Relaxed structures: LiLuC2O6

In LiLuC2O6, one Lu atom in 4 was replaced by Ti, Y or Cd. All runs used one cell of 40 atoms, in which the atoms and the lattice relaxed.

LiLuC2O6 (R-3), relaxed in r2SCAN+rVV10:
{"group": "R-3", "cell": {"a": 4.775, "c": 15.449}, "sites": [["C", "6c", 0, 0, 0.2521], ["Li", "3a", 0, 0, 0], ["Lu", "3b", 0, 0, 0.5], ["O", "18f", 0.0111, 0.7366, 0.7487]]}

Ti substituting for Lu in LiLuC2O6 (R-3), 1 in 4, spin-polarized, relaxed in r2SCAN:
{"group": "R-3", "cell": {"a": 9.527, "c": 15.512}, "sites": [["C", "6c", 0, 0, 0.2535], ["C", "18f", 0.0069, 0.508, 0.2491], ["Li", "3a", 0, 0, 0], ["Li", "9e", 0, 0.5, 0], ["Lu", "9d", 0, 0.5, 0.5], ["O", "18f", 0.0033, 0.1364, 0.2526], ["O", "18f", 0.0063, 0.642, 0.2526], ["O", "18f", 0.0324, 0.1922, 0.5769], ["O", "18f", 0.04, 0.8353, 0.0836], ["Ti", "3b", 0, 0, 0.5]]}

Ti substituting for Lu in LiLuC2O6 (R-3), 1 in 4, spin-polarized, relaxed in PBEsol:
{"group": "R-3", "cell": {"a": 9.531, "c": 15.487}, "sites": [["C", "6c", 0, 0, 0.2533], ["C", "18f", 0.0072, 0.5082, 0.2487], ["Li", "3a", 0, 0, 0], ["Li", "9e", 0, 0.5, 0], ["Lu", "9d", 0, 0.5, 0.5], ["O", "18f", 0.0026, 0.1365, 0.2525], ["O", "18f", 0.0058, 0.6422, 0.2524], ["O", "18f", 0.0322, 0.1912, 0.5764], ["O", "18f", 0.0394, 0.8345, 0.0838], ["Ti", "3b", 0, 0, 0.5]]}

Ti substituting for Lu in LiLuC2O6 (R-3), 1 in 4, spin-polarized, relaxed in r2SCAN+rVV10:
{"group": "R-3", "cell": {"a": 9.484, "c": 15.349}, "sites": [["C", "6c", 0, 0, 0.2542], ["C", "18f", 0.0067, 0.5078, 0.2498], ["Li", "3a", 0, 0, 0], ["Li", "9e", 0, 0.5, 0], ["Lu", "9d", 0, 0.5, 0.5], ["O", "18f", 0.0046, 0.1376, 0.2532], ["O", "18f", 0.0074, 0.6431, 0.2532], ["O", "18f", 0.0311, 0.1924, 0.5775], ["O", "18f", 0.04, 0.8367, 0.083], ["Ti", "3b", 0, 0, 0.5]]}

Y substituting for Lu in LiLuC2O6 (R-3), 1 in 4, relaxed in r2SCAN:
{"group": "R-3", "cell": {"a": 9.608, "c": 15.667}, "sites": [["C", "6c", 0, 0, 0.2507], ["C", "18f", 0.0012, 0.5022, 0.7479], ["Li", "3a", 0, 0, 0], ["Li", "9e", 0, 0.5, 0], ["Lu", "9d", 0, 0.5, 0.5], ["O", "18f", 0.0044, 0.1359, 0.2499], ["O", "18f", 0.0046, 0.6343, 0.2493], ["O", "18f", 0.0295, 0.2035, 0.5869], ["O", "18f", 0.0334, 0.8375, 0.0823], ["Y", "3b", 0, 0, 0.5]]}

Y substituting for Lu in LiLuC2O6 (R-3), 1 in 4, relaxed in PBEsol:
{"group": "R-3", "cell": {"a": 9.614, "c": 15.638}, "sites": [["C", "6c", 0, 0, 0.2504], ["C", "18f", 0.001, 0.502, 0.7482], ["Li", "3a", 0, 0, 0], ["Li", "9e", 0, 0.5, 0], ["Lu", "9d", 0, 0.5, 0.5], ["O", "18f", 0.0037, 0.1359, 0.2497], ["O", "18f", 0.0038, 0.6345, 0.2492], ["O", "18f", 0.0296, 0.2026, 0.5864], ["O", "18f", 0.0328, 0.8368, 0.0826], ["Y", "3b", 0, 0, 0.5]]}

Y substituting for Lu in LiLuC2O6 (R-3), 1 in 4, relaxed in r2SCAN+rVV10:
{"group": "R-3", "cell": {"a": 9.563, "c": 15.501}, "sites": [["C", "6c", 0, 0, 0.2513], ["C", "18f", 0.0012, 0.5022, 0.7472], ["Li", "3a", 0, 0, 0], ["Li", "9e", 0, 0.5, 0], ["Lu", "9d", 0, 0.5, 0.5], ["O", "18f", 0.0059, 0.1373, 0.2505], ["O", "18f", 0.0061, 0.6357, 0.2499], ["O", "18f", 0.0282, 0.2037, 0.5875], ["O", "18f", 0.0335, 0.8389, 0.0817], ["Y", "3b", 0, 0, 0.5]]}

Cd substituting for Lu in LiLuC2O6 (R-3), 1 in 4, spin-polarized, relaxed in r2SCAN:
{"group": "R-3", "cell": {"a": 9.59, "c": 15.65}, "sites": [["C", "6c", 0, 0, 0.2516], ["C", "18f", 0.0002, 0.5013, 0.7484], ["Cd", "3b", 0, 0, 0.5], ["Li", "3a", 0, 0, 0], ["Li", "9e", 0, 0.5, 0], ["Lu", "9d", 0, 0.5, 0.5], ["O", "18f", 0.0035, 0.1357, 0.2507], ["O", "18f", 0.0045, 0.6349, 0.2496], ["O", "18f", 0.029, 0.2052, 0.5864], ["O", "18f", 0.0339, 0.8387, 0.0826]]}

Cd substituting for Lu in LiLuC2O6 (R-3), 1 in 4, spin-polarized, relaxed in PBEsol:
{"group": "R-3", "cell": {"a": 9.598, "c": 15.625}, "sites": [["C", "6c", 0, 0, 0.2513], ["C", "18f", 0.0002, 0.5013, 0.7488], ["Cd", "3b", 0, 0, 0.5], ["Li", "3a", 0, 0, 0], ["Li", "9e", 0, 0.5, 0], ["Lu", "9d", 0, 0.5, 0.5], ["O", "18f", 0.0027, 0.1356, 0.2505], ["O", "18f", 0.0039, 0.6348, 0.2492], ["O", "18f", 0.0288, 0.2046, 0.5859], ["O", "18f", 0.0333, 0.8381, 0.0828]]}

Cd substituting for Lu in LiLuC2O6 (R-3), 1 in 4, spin-polarized, relaxed in r2SCAN+rVV10:
{"group": "R-3", "cell": {"a": 9.546, "c": 15.475}, "sites": [["C", "6c", 0, 0, 0.2524], ["C", "18f", 0.0002, 0.5011, 0.7478], ["Cd", "3b", 0, 0, 0.5], ["Li", "3a", 0, 0, 0], ["Li", "9e", 0, 0.5, 0], ["Lu", "9d", 0, 0.5, 0.5], ["O", "18f", 0.0047, 0.1368, 0.2514], ["O", "18f", 0.0058, 0.6362, 0.2503], ["O", "18f", 0.0279, 0.2052, 0.5866], ["O", "18f", 0.0342, 0.8401, 0.0821]]}
